Relaxed structures from a DFT study of one CH4 molecule in organosilicate glass (SiCOH) with CH2 as a quarter of its bridges (modelled as Si32C16O48H32)

They can include metastable forms, forms that only their symmetry keeps from distorting, and reference structures, such as a clean host or a free molecule. Many lattices were held, and may come from another functional. Learned potentials proposed many of the starting structures, and made any amorphous part.

A cell of the film with one added CH4 (17 C, 36 H, 48 O and 32 Si atoms), relaxed in r2SCAN+rVV10:
133
Lattice="11.8382 0.1619 0.2626 0.1612 11.999 0.07 0.2624 0.0721 12.0268" pbc="T T T"
H 0.125 0.256 0.015
O 8.08 4.048 0.457
H 9.908 9.978 0.686
O 4.838 1.424 0.798
H 1.473 0.986 0.915
O 8.354 6.596 0.91
O 2.44 9.844 0.987
H 7.473 11.526 1.042
H 4.168 3.868 1.409
Si 8.561 8.097 1.532
Si 8.089 5.165 1.641
Si 5.939 9.695 1.552
H 7.332 2.487 1.741
C 6.733 11.34 1.831
O 7.083 8.621 1.965
Si 5.643 0.892 2.127
H 1.154 4.906 2.161
H 10.368 4.851 2.399
O 6.663 5.11 2.406
C 4.131 4.073 2.487
H 2.522 7.388 2.507
O 4.634 9.519 2.496
Si 3.017 9.692 2.489
C 6.73 2.278 2.632
H 3.979 5.162 2.583
H 7.323 11.161 2.747
H 0.291 3.508 2.817
H 10.624 8.229 2.83
O 2.364 1.734 2.908
C 9.408 4.96 2.923
C 1.076 4.242 3.031
C 9.577 8.022 3.096
H 1.139 8.32 3.067
Si 5.869 3.855 3.156
C 2.226 8.206 3.181
Si 2.664 3.311 3.297
O 2.602 11.061 3.253
O 4.633 0.558 3.38
H 7.422 1.96 3.418
H 9.265 4.038 3.504
Si 3.039 0.468 3.707
H 9.268 8.848 3.752
Si 9.662 6.426 4.063
Si 0.648 5.209 4.54
O 11.196 6.337 4.629
O 3.027 3.324 4.896
Si 2.5 7.628 4.892
C 6.079 4.077 5.012
O 1.917 6.122 4.957
H 6.853 0.729 5.095
H 7.068 4.563 5.08
O 4.08 7.564 5.289
H 5.355 4.834 5.356
O 8.651 6.397 5.357
C 2.655 0.607 5.488
H 1.577 0.428 5.579
H 8.234 1.71 5.606
O 0.348 4.182 5.768
C 7.265 1.308 5.934
H 11.088 1.973 5.913
O 1.732 8.599 5.936
H 8.2 10.174 6.005
Si 3.113 2.258 6.127
H 3.314 11.803 6.105
O 6.563 7.741 6.175
H 9.595 11.21 6.178
H 11.159 0.233 6.328
Si 6.134 2.733 6.31
Si 5.008 8.003 6.53
C 11.071 1.245 6.727
O 4.632 2.211 6.672
Si 7.905 6.972 6.678
C 8.81 10.706 6.755
O 4.746 9.565 6.855
Si 0.999 4.024 7.236
O 11.164 9.113 7.179
H 10.148 1.352 7.299
O 2.121 2.858 7.274
Si 0.901 8.968 7.263
H 11.906 1.423 7.404
Si 7.692 12.074 7.36
O 8.847 7.988 7.496
O 6.72 3.331 7.716
O 1.684 5.42 7.7
O 7.498 5.811 7.719
Si 9.658 9.372 7.735
O 1.277 10.487 7.697
O 6.226 11.491 7.734
O 4.604 7.17 7.848
Si 4.995 10.56 8.115
O 1.265 7.902 8.441
O 3.665 11.429 8.37
O 11.646 3.853 8.544
Si 6.852 4.638 8.628
O 8.095 0.763 8.666
Si 2.131 11.196 8.887
Si 1.591 6.4 8.993
O 1.425 0.682 9.221
O 5.379 5.07 9.177
Si 4.598 6.482 9.306
O 9.812 9.665 9.339
H 3.898 2.263 9.408
O 5.301 9.732 9.457
O 3.045 6.343 9.745
O 7.789 4.315 9.896
Si 11.677 4.145 10.148
Si 7.708 0.704 10.235
H 11.198 6.506 10.238
H 2.664 9.204 10.213
O 7.595 8.816 10.335
C 12.122 5.934 10.413
O 5.378 7.353 10.427
C 2.06 10.107 10.352
O 6.113 0.745 10.472
Si 1.816 1.628 10.529
C 3.604 2.166 10.462
H 1.02 9.784 10.5
O 0.915 2.985 10.561
Si 6 8.835 10.591
O 10.227 3.811 10.745
Si 8.884 9.751 10.678
H 3.685 3.17 10.898
O 8.442 11.307 10.915
O 8.378 1.959 11.007
Si 8.669 3.557 11.012
H 0.577 5.951 11.192
Si 4.742 0.997 11.313
O 4.161 11.56 11.546
Si 2.642 11.015 11.824
C 1.463 0.548 12.009
H 10.553 8.519 11.95
O 5.738 9.412 12.062
C 9.712 9.173 12.234

A cell of the film with one added CH4 (17 C, 36 H, 48 O and 32 Si atoms), relaxed in r2SCAN+rVV10:
133
Lattice="11.8382 0.1619 0.2626 0.1612 11.999 0.07 0.2624 0.0721 12.0268" pbc="T T T"
O 8.135 4.055 0.358
H 9.875 10.018 0.632
O 4.819 1.423 0.696
H 1.374 0.933 0.752
O 8.381 6.602 0.827
O 2.384 9.819 0.862
H 7.454 11.512 0.936
H 4.144 3.855 1.261
Si 5.913 9.682 1.426
Si 8.091 5.168 1.542
Si 8.552 8.104 1.454
H 7.302 2.469 1.603
C 6.709 11.325 1.718
H 9.82 0.75 1.819
O 7.054 8.607 1.846
Si 5.625 0.88 2.019
H 1.135 4.86 2.014
C 4.107 4.051 2.34
O 6.638 5.106 2.25
H 10.336 4.805 2.358
H 3.94 5.138 2.445
H 2.492 7.359 2.357
O 4.599 9.497 2.356
Si 2.982 9.663 2.356
C 6.713 2.27 2.506
H 7.295 11.141 2.636
H 11.251 11.715 2.609
H 0.275 3.46 2.673
C 10.275 0.411 2.753
O 2.344 1.695 2.77
H 10.564 8.327 2.836
C 1.058 4.197 2.886
C 9.371 4.954 2.862
H 1.11 8.281 2.933
Si 5.847 3.852 3.008
C 2.198 8.169 3.042
C 9.525 8.039 3.05
O 2.577 11.028 3.133
Si 2.65 3.273 3.154
O 4.614 0.536 3.27
H 10.678 1.269 3.296
H 7.421 1.97 3.285
H 9.682 11.915 3.439
H 9.191 4.046 3.455
Si 3.017 0.436 3.582
H 9.13 8.82 3.715
Si 9.66 6.425 3.988
Si 0.643 5.164 4.396
O 11.214 6.325 4.492
Si 2.482 7.578 4.747
O 3.026 3.287 4.75
O 1.929 6.06 4.807
C 6.05 4.096 4.86
H 7.021 4.615 4.93
H 6.925 0.76 4.984
O 4.058 7.539 5.147
H 5.3 4.83 5.198
O 8.704 6.391 5.323
C 2.639 0.586 5.365
H 1.555 0.441 5.47
H 8.269 1.788 5.502
O 0.338 4.129 5.617
H 8.921 10.629 5.735
C 7.307 1.36 5.822
O 1.705 8.534 5.794
Si 3.124 2.236 5.993
O 6.518 7.625 6.025
H 3.278 11.769 5.98
Si 6.141 2.767 6.169
Si 4.985 7.959 6.394
O 4.648 2.21 6.535
Si 7.906 7.009 6.591
O 4.784 9.53 6.712
H 10.014 11.606 6.689
C 9.125 10.957 6.767
O 2.119 2.823 7.133
Si 0.986 3.977 7.088
Si 0.927 8.912 7.148
O 11.181 9.03 7.122
O 8.733 8.188 7.308
Si 7.765 12.141 7.258
O 6.739 3.416 7.544
O 1.331 10.437 7.548
O 6.333 11.426 7.528
O 1.666 5.375 7.56
O 7.585 5.891 7.716
O 4.548 7.158 7.723
Si 9.702 9.437 7.657
Si 5.075 10.541 7.95
O 3.739 11.409 8.211
O 1.316 7.858 8.325
O 11.625 3.794 8.381
Si 6.883 4.67 8.524
O 8.057 0.849 8.593
Si 2.202 11.156 8.725
Si 1.592 6.343 8.864
O 1.469 0.632 9.05
O 5.402 5.086 9.057
Si 4.581 6.47 9.182
H 3.906 2.244 9.3
O 9.835 9.632 9.277
O 5.395 9.746 9.308
O 3.037 6.266 9.63
O 7.769 4.263 9.805
Si 11.657 4.088 9.986
H 11.182 6.457 10.068
H 2.774 9.182 10.069
Si 7.683 0.7 10.156
C 2.133 10.062 10.19
C 3.59 2.139 10.348
C 12.099 5.879 10.259
O 5.341 7.371 10.293
O 7.621 8.76 10.276
H 1.102 9.698 10.299
O 6.088 0.717 10.377
Si 1.809 1.582 10.369
O 0.904 2.934 10.388
Si 6.017 8.827 10.469
O 10.217 3.735 10.591
Si 8.89 9.73 10.602
H 3.647 3.142 10.79
O 8.421 11.285 10.787
Si 8.666 3.523 10.919
O 8.344 1.931 10.978
H 0.533 5.891 11.045
Si 4.721 0.981 11.218
O 4.144 11.546 11.472
Si 2.625 10.98 11.688
H 0.34 0.26 11.815
C 1.413 0.496 11.832
H 10.577 8.565 11.912
O 5.724 9.413 11.931
C 9.713 9.197 12.177

A cell of the film with one added CH4 (17 C, 36 H, 48 O and 32 Si atoms), relaxed in r2SCAN+rVV10:
133
Lattice="11.8382 0.1619 0.2626 0.1612 11.999 0.07 0.2624 0.0721 12.0268" pbc="T T T"
H 0.137 0.331 0.101
C 9.364 9.158 0.335
O 8.172 4.01 0.527
H 9.718 10.078 0.821
H 1.547 1.025 0.914
O 4.887 1.428 0.89
O 8.404 6.573 0.978
O 2.377 9.894 1.06
H 7.449 11.458 1.129
H 4.171 3.835 1.41
Si 8.498 8.079 1.614
Si 5.859 9.654 1.589
Si 8.117 5.139 1.694
H 7.349 2.43 1.796
C 6.7 11.276 1.909
O 6.974 8.535 1.96
H 1.167 4.876 2.143
Si 5.658 0.857 2.218
O 6.66 5.083 2.393
C 4.136 4.047 2.485
H 10.357 4.804 2.527
H 2.376 7.412 2.541
O 4.564 9.491 2.548
H 3.991 5.138 2.575
Si 2.952 9.699 2.557
C 6.753 2.247 2.697
H 0.308 3.469 2.79
H 7.276 11.06 2.826
O 2.373 1.717 2.949
C 1.078 4.215 3.015
C 9.385 4.934 3.022
H 10.444 8.403 3.086
Si 5.871 3.836 3.161
C 9.421 8.033 3.245
C 2.131 8.225 3.241
H 1.044 8.375 3.167
Si 2.672 3.3 3.311
O 2.579 11.058 3.357
O 4.632 0.541 3.464
H 7.451 1.973 3.492
H 9.213 4.023 3.61
Si 3.034 0.466 3.782
H 8.94 8.76 3.915
Si 9.639 6.407 4.15
Si 0.63 5.179 4.518
O 11.211 6.352 4.606
O 3.042 3.338 4.909
Si 2.447 7.596 4.93
C 6.065 4.101 5.006
O 1.905 6.074 4.954
H 7.042 4.609 5.072
H 6.903 0.771 5.152
H 5.324 4.849 5.333
O 4.03 7.527 5.299
O 8.725 6.318 5.515
C 2.646 0.647 5.56
H 8.251 1.802 5.649
H 1.563 0.492 5.659
O 0.302 4.131 5.726
H 9.048 10.717 5.902
C 7.295 1.371 5.984
O 1.698 8.527 6.022
Si 3.125 2.305 6.168
O 6.487 7.484 6.173
H 3.292 11.847 6.194
Si 6.145 2.792 6.332
Si 4.976 7.898 6.545
O 4.645 2.273 6.724
Si 7.91 6.971 6.755
O 4.862 9.478 6.848
C 9.186 11.007 6.956
H 10.085 11.646 6.96
Si 0.931 4.017 7.21
Si 7.625 0.155 7.34
O 2.114 2.917 7.289
O 8.699 8.233 7.369
Si 0.931 8.938 7.374
O 11.181 9.046 7.366
O 6.773 3.459 7.682
O 1.531 5.454 7.667
O 6.392 11.371 7.664
Si 9.675 9.442 7.824
O 1.35 10.465 7.76
O 4.492 7.137 7.885
O 7.641 5.916 7.956
Si 5.138 10.486 8.086
O 3.808 11.357 8.322
O 11.576 3.791 8.497
O 1.317 7.897 8.567
Si 6.896 4.678 8.707
O 8.024 0.876 8.754
Si 2.291 11.178 8.896
Si 1.527 6.345 9.025
O 1.683 0.699 9.201
O 5.407 5.092 9.215
Si 4.519 6.434 9.338
O 9.697 9.563 9.452
O 5.445 9.709 9.456
H 10.305 12.11 9.538
H 3.946 2.551 9.638
O 2.978 6.161 9.758
O 7.734 4.215 9.999
Si 11.611 4.077 10.105
H 11.099 6.446 10.178
C 10.77 0.236 10.347
Si 7.594 0.685 10.298
H 11.188 1.235 10.33
H 2.902 9.256 10.285
C 12.015 5.874 10.394
C 2.207 10.099 10.376
H 11.717 11.487 10.399
O 6.005 0.833 10.458
Si 1.862 1.651 10.544
O 0.894 2.958 10.492
O 5.194 7.358 10.484
O 7.55 8.604 10.535
H 1.205 9.665 10.463
C 3.595 2.296 10.647
O 10.19 3.65 10.711
Si 5.947 8.775 10.662
Si 8.759 9.672 10.777
O 8.149 11.19 10.889
Si 8.646 3.457 11.088
O 8.295 1.868 11.168
H 3.584 3.227 11.227
H 0.418 5.885 11.188
H 10.345 12.119 11.326
Si 4.716 1.065 11.411
O 4.154 11.621 11.638
Si 2.642 11.045 11.876
C 1.473 0.584 12.028
H 10.536 8.667 12.1
O 5.625 9.414 12.098

A cell of the film (16 C, 32 H, 48 O and 32 Si atoms), relaxed in r2SCAN+rVV10:
128
Lattice="11.8382 0.1619 0.2626 0.1612 11.999 0.07 0.2624 0.0721 12.0268" pbc="T T T"
O 8.078 4.064 0.464
H 9.873 10.014 0.734
O 4.812 1.43 0.814
H 1.42 0.947 0.883
O 8.354 6.608 0.931
O 2.407 9.822 0.982
H 7.445 11.526 1.038
H 4.127 3.858 1.39
Si 8.549 8.106 1.56
Si 5.918 9.69 1.552
H 7.302 2.48 1.734
Si 8.066 5.176 1.651
C 6.71 11.338 1.83
O 7.064 8.622 1.976
Si 5.62 0.889 2.136
H 1.114 4.858 2.148
H 10.325 4.823 2.44
O 6.623 5.118 2.382
C 4.093 4.058 2.469
H 2.507 7.36 2.48
O 4.609 9.504 2.488
Si 2.991 9.666 2.481
C 6.704 2.281 2.63
H 3.927 5.145 2.57
H 7.305 11.158 2.742
H 0.261 3.458 2.815
O 2.342 1.7 2.898
H 10.59 8.277 2.899
C 1.044 4.197 3.021
C 9.363 4.959 2.954
H 1.119 8.28 3.044
Si 5.834 3.861 3.134
C 9.545 8.03 3.139
C 2.206 8.169 3.161
Si 2.639 3.278 3.285
O 2.579 11.031 3.255
O 4.613 0.54 3.388
H 7.4 1.979 3.418
H 9.196 4.045 3.541
Si 3.017 0.44 3.705
H 9.193 8.833 3.802
Si 9.649 6.424 4.088
Si 0.627 5.167 4.529
O 11.193 6.318 4.619
O 3.011 3.293 4.883
O 1.907 6.072 4.938
Si 2.477 7.583 4.87
C 6.037 4.095 4.986
H 6.877 0.747 5.105
H 7.012 4.606 5.057
H 5.293 4.832 5.328
O 4.051 7.531 5.276
O 8.674 6.4 5.41
C 2.636 0.586 5.488
H 1.554 0.429 5.592
H 8.234 1.766 5.607
O 0.321 4.138 5.756
H 8.906 10.626 5.843
C 7.273 1.345 5.938
O 1.708 8.553 5.911
Si 3.108 2.238 6.123
O 6.516 7.669 6.14
H 3.282 11.774 6.103
Si 6.124 2.763 6.292
Si 4.978 7.966 6.518
O 4.63 2.219 6.672
Si 7.896 7.019 6.689
O 4.745 9.532 6.846
H 9.996 11.605 6.799
C 9.112 10.951 6.876
Si 0.973 3.981 7.224
O 11.185 9.037 7.239
O 2.096 2.817 7.261
Si 0.93 8.922 7.268
O 8.748 8.175 7.415
Si 7.749 12.129 7.373
O 6.739 3.41 7.66
O 1.667 5.374 7.69
O 1.326 10.447 7.674
O 6.325 11.404 7.665
O 7.562 5.895 7.803
O 4.57 7.149 7.846
Si 9.702 9.435 7.766
Si 5.051 10.54 8.083
O 3.727 11.427 8.342
O 1.327 7.863 8.439
O 11.616 3.81 8.528
Si 6.887 4.672 8.629
O 8.052 0.848 8.698
Si 2.19 11.169 8.855
Si 1.602 6.351 8.987
O 1.454 0.642 9.185
O 5.412 5.079 9.186
Si 4.594 6.466 9.306
H 3.902 2.239 9.411
O 9.83 9.637 9.384
O 5.353 9.739 9.442
O 3.048 6.272 9.75
O 7.803 4.28 9.892
Si 11.663 4.108 10.132
H 11.196 6.475 10.205
H 2.749 9.186 10.193
Si 7.69 0.712 10.264
C 2.12 10.074 10.319
C 12.115 5.898 10.393
O 5.352 7.363 10.421
O 7.608 8.784 10.375
H 1.086 9.724 10.437
O 6.096 0.734 10.498
Si 1.809 1.592 10.5
C 3.592 2.145 10.461
O 0.906 2.945 10.528
Si 6.007 8.83 10.593
Si 8.884 9.742 10.708
O 10.227 3.776 10.761
H 3.656 3.152 10.894
O 8.429 11.299 10.899
Si 8.667 3.541 11.033
O 8.359 1.947 11.07
H 0.556 5.916 11.177
Si 4.724 0.989 11.333
O 4.154 11.55 11.58
Si 2.635 10.987 11.812
H 0.36 0.278 11.98
C 1.434 0.508 11.971
H 10.565 8.562 12.009
O 5.726 9.407 12.06
C 9.705 9.196 12.279

A cell of the film with one added CH4 (17 C, 36 H, 48 O and 32 Si atoms), relaxed in r2SCAN+rVV10:
133
Lattice="12.4767 0.0585 -0.1955 0.0595 11.8126 0.023 -0.1961 0.0232 11.8297" pbc="T T T"
Si 1.946 10.908 0.049
H 10.125 5.101 0.085
H 11.293 6.449 0.118
H 2.294 3.844 0.162
C 2.332 2.78 0.425
C 10.296 0.257 0.501
H 7.659 8.542 0.51
H 1.288 2.477 0.595
O 0.483 11.226 0.608
Si 6.724 6.274 0.689
H 9.398 11.576 0.741
H 10.166 1.313 0.772
H 8.901 7.362 0.918
H 7.455 3.927 0.969
H 2.462 5.882 1.011
O 5.186 6.745 1.1
C 7.871 7.674 1.152
O 2.946 10.729 1.307
O 5.344 11.781 1.256
Si 11.744 11.305 1.48
C 7.178 4.737 1.655
O 4.745 3.263 1.899
O 11.397 9.751 1.893
Si 3.23 2.684 2.043
H 11.951 5.005 2.035
C 2.517 6.247 2.044
H 1.95 7.189 2.068
Si 4.031 11.542 2.184
H 8.05 4.937 2.291
Si 4.285 6.633 2.464
O 3.327 1.151 2.601
Si 5.819 4.159 2.744
Si 7.861 8.266 2.906
C 12.226 0.453 2.955
H 0.822 0.602 3.03
H 11.726 1.43 2.958
O 2.387 3.562 3.117
C 12.355 4.95 3.054
O 9.259 9.012 3.246
O 6.64 9.307 3.182
Si 1.748 5.071 3.259
O 4.984 5.437 3.345
O 4.337 8.009 3.33
Si 10.87 9.075 3.274
H 12.159 3.927 3.413
O 11.516 7.603 3.453
O 4.412 10.666 3.471
Si 5.167 9.286 3.86
O 6.439 3.283 3.953
O 7.666 7.056 3.99
H 9.039 1.961 4.079
Si 11.464 6.131 4.178
O 9.877 5.724 4.362
O 11.326 10.018 4.499
H 9.785 3.451 4.634
Si 12.036 11.484 4.647
O 2.177 5.658 4.717
C 9.119 2.64 4.945
Si 8.555 6.305 5.129
Si 7.413 3.323 5.258
O 10.977 0.622 5.479
O 5.243 9.243 5.481
H 1.574 10.211 5.511
H 1.786 0.145 5.616
C 1.112 11.16 5.812
C 7.52 5.025 5.945
C 12.218 6.129 5.882
H 6.505 5.439 6.019
Si 9.871 1.522 6.22
Si 1.529 5.568 6.21
O 6.661 2.348 6.34
H 12.135 7.158 6.26
O 9.072 7.333 6.29
O 6.237 11.553 6.298
H 1.347 3.087 6.398
H 11.584 5.514 6.536
H 2.97 3.713 6.64
Si 6.037 9.991 6.67
O 8.628 0.606 6.754
C 1.914 3.877 6.91
O 7.495 9.319 6.853
Si 7.046 0.92 6.963
H 7.897 4.927 6.974
O 2.303 6.667 7.13
H 5.024 6.929 7.275
O 10.613 2.217 7.51
Si 8.462 8.209 7.516
O 11.653 10.501 7.59
Si 0.647 11.15 7.583
O 0.46 0.893 8.03
H 5.072 5.321 7.982
O 5.208 9.868 8.067
C 4.892 6.38 8.223
O 9.691 8.872 8.312
Si 11.868 1.959 8.524
O 7.598 7.273 8.525
O 1.686 10.322 8.52
O 6.72 0.982 8.553
Si 3.081 6.611 8.569
H -0.076 7.494 8.572
Si 1.715 3.716 8.742
Si 11.081 9.547 8.784
O 0.132 3.318 9.018
O 2.838 8.062 9.265
O 2.614 2.51 9.397
Si 6.228 6.948 9.387
C -0.086 8.244 9.373
Si 1.584 9.048 9.533
C 2.23 5.298 9.598
Si 5.735 9.851 9.607
O 7.271 10.434 9.618
O 9.017 0.587 9.731
Si 7.477 0.222 9.763
O 11.427 1.314 9.95
H 1.336 5.792 10.008
H 12.155 7.781 10.113
O 5.766 8.338 10.135
O 10.839 10.49 10.094
Si 10.385 0.194 10.512
H 2.868 5.058 10.458
H 7.594 5.324 10.579
H 9.993 6.287 10.561
O 4.897 10.816 10.61
H 5.904 4.892 10.667
C 6.592 5.749 10.732
Si 2.797 1.812 10.843
H 11.318 5.117 10.797
O 2.11 0.344 10.891
O 4.393 1.583 11.055
O 1.744 9.557 11.06
O 6.821 0.658 11.184
C 10.586 5.75 11.305
Si 5.269 0.306 11.49

A cell of the film with one added CH4 (17 C, 36 H, 48 O and 32 Si atoms), relaxed in r2SCAN+rVV10:
133
Lattice="12.4767 0.0585 -0.1955 0.0595 11.8126 0.023 -0.1961 0.0232 11.8297" pbc="T T T"
Si 1.952 10.901 0.061
H 2.27 3.838 0.162
C 2.323 2.774 0.427
H 9.967 4.462 0.38
C 10.306 0.261 0.511
H 7.68 8.533 0.503
H 1.283 2.457 0.6
O 0.49 11.218 0.621
Si 6.718 6.275 0.688
H 10.184 1.319 0.78
H 9.404 11.589 0.753
H 8.905 7.34 0.927
H 7.434 3.923 0.966
H 2.469 5.889 1.015
O 5.185 6.756 1.105
C 7.877 7.666 1.151
O 2.955 10.726 1.317
O 5.349 11.788 1.266
Si 11.751 11.306 1.494
C 7.165 4.735 1.653
O 4.733 3.269 1.909
O 11.404 9.754 1.918
Si 3.219 2.688 2.048
H 11.956 5.102 2.002
C 2.518 6.256 2.047
H 1.95 7.198 2.066
Si 4.034 11.548 2.193
H 8.042 4.931 2.283
Si 4.285 6.643 2.47
O 3.321 1.154 2.605
Si 5.81 4.164 2.751
Si 7.858 8.265 2.904
C 12.233 0.461 2.963
H 0.83 0.607 3.042
H 11.736 1.44 2.959
C 12.343 4.984 3.023
O 2.368 3.568 3.115
O 9.259 9 3.249
O 6.64 9.312 3.171
H 12.119 3.949 3.325
Si 1.739 5.081 3.256
O 4.338 8.018 3.337
Si 10.868 9.086 3.3
O 4.98 5.445 3.351
O 11.534 7.629 3.514
O 4.418 10.676 3.482
Si 5.172 9.294 3.862
O 6.435 3.291 3.961
O 7.647 7.061 3.991
H 9.045 1.975 4.089
Si 11.459 6.134 4.186
O 9.866 5.744 4.345
O 11.29 10.052 4.517
H 9.783 3.469 4.642
O 2.16 5.658 4.72
Si 12.033 11.501 4.657
C 9.119 2.656 4.954
Si 8.547 6.315 5.125
Si 7.41 3.333 5.265
O 10.992 0.655 5.491
O 5.256 9.251 5.483
H 1.552 10.193 5.513
H 1.792 0.122 5.625
C 1.106 11.148 5.819
C 7.519 5.035 5.949
C 12.195 6.05 5.896
H 6.506 5.451 6.028
Si 9.874 1.54 6.231
Si 1.522 5.547 6.215
O 9.067 7.344 6.283
O 6.241 11.567 6.3
O 6.663 2.36 6.35
H 1.391 3.064 6.398
H 12.045 7.038 6.352
H 11.583 5.35 6.484
H 3.002 3.718 6.651
Si 6.044 10.005 6.673
O 8.632 0.618 6.757
C 1.941 3.864 6.912
O 7.503 9.338 6.859
Si 7.05 0.931 6.97
H 7.903 4.939 6.976
O 2.275 6.66 7.138
H 5.013 6.942 7.272
O 10.61 2.228 7.528
Si 8.459 8.214 7.515
O 11.646 10.496 7.599
Si 0.64 11.143 7.589
O 0.457 0.888 8.027
H 5.067 5.331 7.97
O 5.214 9.885 8.07
C 4.882 6.388 8.217
O 9.688 8.865 8.32
Si 11.873 1.957 8.529
O 7.585 7.278 8.513
O 1.676 10.316 8.532
O 6.726 0.987 8.56
Si 3.07 6.607 8.569
H -0.084 7.484 8.601
Si 1.73 3.704 8.743
Si 11.074 9.544 8.794
O 0.146 3.312 9.016
O 2.827 8.056 9.268
O 2.622 2.496 9.4
Si 6.218 6.955 9.382
C -0.095 8.241 9.396
Si 1.577 9.043 9.546
C 2.24 5.286 9.602
Si 5.739 9.861 9.611
O 7.276 10.441 9.628
O 9.022 0.6 9.745
Si 7.483 0.23 9.773
O 11.442 1.306 9.955
H 1.345 5.768 10.023
H 12.143 7.787 10.141
O 5.762 8.346 10.131
O 10.831 10.489 10.102
Si 10.391 0.196 10.521
H 2.89 5.047 10.454
H 9.632 3.679 10.624
H 7.596 5.345 10.579
O 4.903 10.824 10.618
H 5.911 4.89 10.658
H 10.253 5.349 10.723
C 6.588 5.757 10.728
O 2.116 0.336 10.901
Si 2.799 1.806 10.85
O 4.395 1.588 11.069
O 1.75 9.55 11.073
O 6.824 0.668 11.193
C 10.224 4.377 11.222
H 11.239 3.987 11.314
Si 5.274 0.312 11.5

A cell of the film with one added CH4 (17 C, 36 H, 48 O and 32 Si atoms), relaxed in r2SCAN+rVV10:
133
Lattice="12.4767 0.0585 -0.1955 0.0595 11.8126 0.023 -0.1961 0.0232 11.8297" pbc="T T T"
Si 1.95 10.937 0.019
H 2.278 3.869 0.126
H 9.917 4.601 0.245
C 2.327 2.805 0.39
C 10.309 0.309 0.471
H 7.685 8.56 0.463
H 1.287 2.492 0.563
Si 6.724 6.304 0.649
O 0.488 11.26 0.578
H 10.202 1.372 0.731
H 9.402 11.652 0.722
H 7.439 3.951 0.923
H 8.911 7.37 0.889
H 2.474 5.913 0.974
O 5.191 6.786 1.068
C 7.882 7.694 1.112
O 5.347 11.817 1.223
O 2.951 10.76 1.276
Si 11.75 11.347 1.452
C 7.171 4.762 1.611
O 4.739 3.296 1.868
O 11.397 9.795 1.868
Si 3.225 2.717 2.009
H 11.956 5.107 1.973
C 2.523 6.282 2.006
H 1.956 7.224 2.023
H 8.05 4.956 2.241
Si 4.034 11.577 2.151
Si 4.289 6.67 2.43
O 3.325 1.184 2.568
Si 5.817 4.191 2.709
C 12.238 0.493 2.926
H 11.745 1.474 2.928
Si 7.861 8.294 2.864
H 0.835 0.634 3.004
C 12.35 5.009 2.994
O 2.376 3.596 3.079
O 6.64 9.337 3.132
Si 1.745 5.109 3.218
O 9.258 9.038 3.209
Si 10.868 9.119 3.249
H 12.133 3.977 3.316
O 4.986 5.471 3.311
O 4.337 8.043 3.299
O 11.527 7.656 3.446
O 4.418 10.702 3.438
Si 5.172 9.32 3.822
O 6.442 3.319 3.918
H 9.044 1.999 4.049
O 7.658 7.089 3.951
Si 11.464 6.172 4.143
O 9.875 5.769 4.313
O 11.303 10.072 4.472
H 9.787 3.492 4.6
Si 12.036 11.527 4.617
O 2.17 5.69 4.68
C 9.122 2.681 4.913
Si 8.555 6.343 5.088
Si 7.415 3.361 5.223
O 5.255 9.279 5.442
O 10.991 0.675 5.451
H 1.556 10.222 5.478
H 1.795 0.151 5.588
C 1.109 11.177 5.781
C 7.524 5.063 5.91
C 12.21 6.128 5.85
H 6.51 5.479 5.988
Si 9.875 1.564 6.19
Si 1.528 5.59 6.174
O 9.073 7.371 6.248
O 6.664 2.387 6.305
H 12.102 7.142 6.262
O 6.24 11.594 6.262
H 1.371 3.108 6.359
H 11.582 5.479 6.478
H 2.988 3.75 6.605
Si 6.044 10.031 6.633
O 8.632 0.645 6.717
O 7.503 9.363 6.815
Si 7.05 0.96 6.928
C 1.93 3.902 6.872
H 7.905 4.966 6.937
O 2.291 6.695 7.098
H 5.016 6.968 7.238
O 10.612 2.255 7.485
Si 8.461 8.243 7.476
O 11.647 10.529 7.562
Si 0.642 11.173 7.551
H 5.069 5.359 7.941
O 0.46 0.919 7.988
O 5.214 9.908 8.029
C 4.886 6.417 8.185
O 9.687 8.9 8.281
O 6.725 1.022 8.518
Si 11.874 1.987 8.487
Si 3.075 6.639 8.534
O 7.589 7.307 8.476
O 1.677 10.345 8.494
H -0.091 7.516 8.561
Si 1.725 3.74 8.704
Si 11.073 9.578 8.758
O 0.142 3.344 8.976
O 2.828 8.087 9.235
Si 6.223 6.985 9.346
O 2.62 2.534 9.361
C -0.098 8.273 9.357
Si 1.576 9.073 9.508
C 2.234 5.322 9.563
Si 5.741 9.891 9.57
O 7.277 10.475 9.582
Si 7.482 0.264 9.73
O 9.021 0.634 9.703
O 11.441 1.338 9.914
H 1.336 5.807 9.975
H 12.141 7.819 10.103
O 5.769 8.378 10.095
O 10.827 10.523 10.065
H 2.876 5.083 10.421
Si 10.389 0.231 10.482
H 9.593 3.834 10.483
H 7.599 5.374 10.54
H 5.914 4.921 10.62
H 10.226 5.498 10.6
O 4.904 10.855 10.574
C 6.591 5.787 10.691
Si 2.8 1.84 10.81
O 2.118 0.369 10.858
O 4.396 1.62 11.025
O 1.744 9.583 11.035
C 10.185 4.522 11.091
O 6.824 0.698 11.152
H 11.194 4.119 11.192
Si 5.273 0.343 11.457
